Relaxed crystal structures

Cu3Ga5As2Se6 (P-42m), relaxed in HSE06:
{"group": "P-42m", "cell": {"a": 11.26, "c": 5.649}, "sites": [["Ga", "1a", 0, 0, 0], ["Ga", "1d", 0.5, 0.5, 0], ["Cu", "2e", 0.5, 0, 0], ["Cu", "4k", 0.2468, 0, 0.5], ["Ga", "4j", 0.2504, 0.5, 0.5], ["Ga", "4n", 0.2499, 0.2499, -0.0154], ["Se", "4n", 0.1255, 0.1255, 0.2444], ["As", "4n", 0.3731, 0.3731, 0.247], ["Se", "8o", 0.3757, 0.1218, 0.744]]}

AgCuGa2Se4 (I-4), relaxed in HSE06:
{"group": "I-4", "cell": {"a": 5.818, "c": 11.159}, "sites": [["Cu", "2a", 0, 0, 0], ["Ga", "2b", 0, 0, 0.5], ["Ag", "2c", 0, 0.5, 0.25], ["Ga", "2d", 0, 0.5, 0.75], ["Se", "8g", 0.2673, 0.2369, 0.1188]]}

CuAlGe2As4 (I-4), relaxed in r2SCAN:
{"group": "I-4", "cell": {"a": 5.629, "c": 11.176}, "sites": [["Cu", "2a", 0, 0, 0], ["Ge", "2b", 0, 0, 0.5], ["Al", "2c", 0, 0.5, 0.25], ["Ge", "2d", 0, 0.5, 0.75], ["As", "8g", 0.2444, 0.2419, 0.1203]]}

CuAlGe2As4 (I-4), relaxed in HSE06:
{"group": "I-4", "cell": {"a": 5.643, "c": 11.174}, "sites": [["Cu", "2a", 0, 0, 0], ["Ge", "2b", 0, 0, 0.5], ["Al", "2c", 0, 0.5, 0.25], ["Ge", "2d", 0, 0.5, 0.75], ["As", "8g", 0.2468, 0.2432, 0.1208]]}

CuGaSi2As4 (Pc), relaxed in r2SCAN:
{"group": "Pn", "cell": {"a": 7.799, "b": 6.71, "c": 6.433, "beta": 89.96}, "sites": [["Cu", "2a", 0.125, 0.8382, 0], ["Si", "2a", 0.6268, 0.8231, -0.0051], ["Ga", "2a", 0.3772, 0.3384, -0.0034], ["Si", "2a", 0.8744, 0.3297, -0.0044], ["As", "2a", 0.1316, 0.8447, 0.3664], ["As", "2a", 0.6202, 0.8341, 0.3658], ["As", "2a", 0.3799, 0.3354, 0.3807], ["As", "2a", 0.8722, 0.3187, 0.3666]]}

CuGaSi2As4 (I-42m), relaxed in HSE06:
{"group": "I-42m", "cell": {"a": 5.49, "c": 11.229}, "sites": [["Cu", "2a", 0, 0, 0], ["Ga", "2b", 0, 0, 0.5], ["Si", "4d", 0, 0.5, 0.25], ["As", "8i", 0.2429, 0.2429, 0.1249]]}

CuGaSi2As4 (P-42c), relaxed in HSE06:
{"group": "P-42c", "cell": {"a": 5.564, "c": 10.934}, "sites": [["Ga", "2e", 0, 0, 0], ["Si", "2f", 0.5, 0.5, 0], ["Cu", "2b", 0.5, 0, 0.25], ["Si", "2d", 0, 0.5, 0.25], ["As", "8n", 0.2539, 0.2547, 0.1292]]}
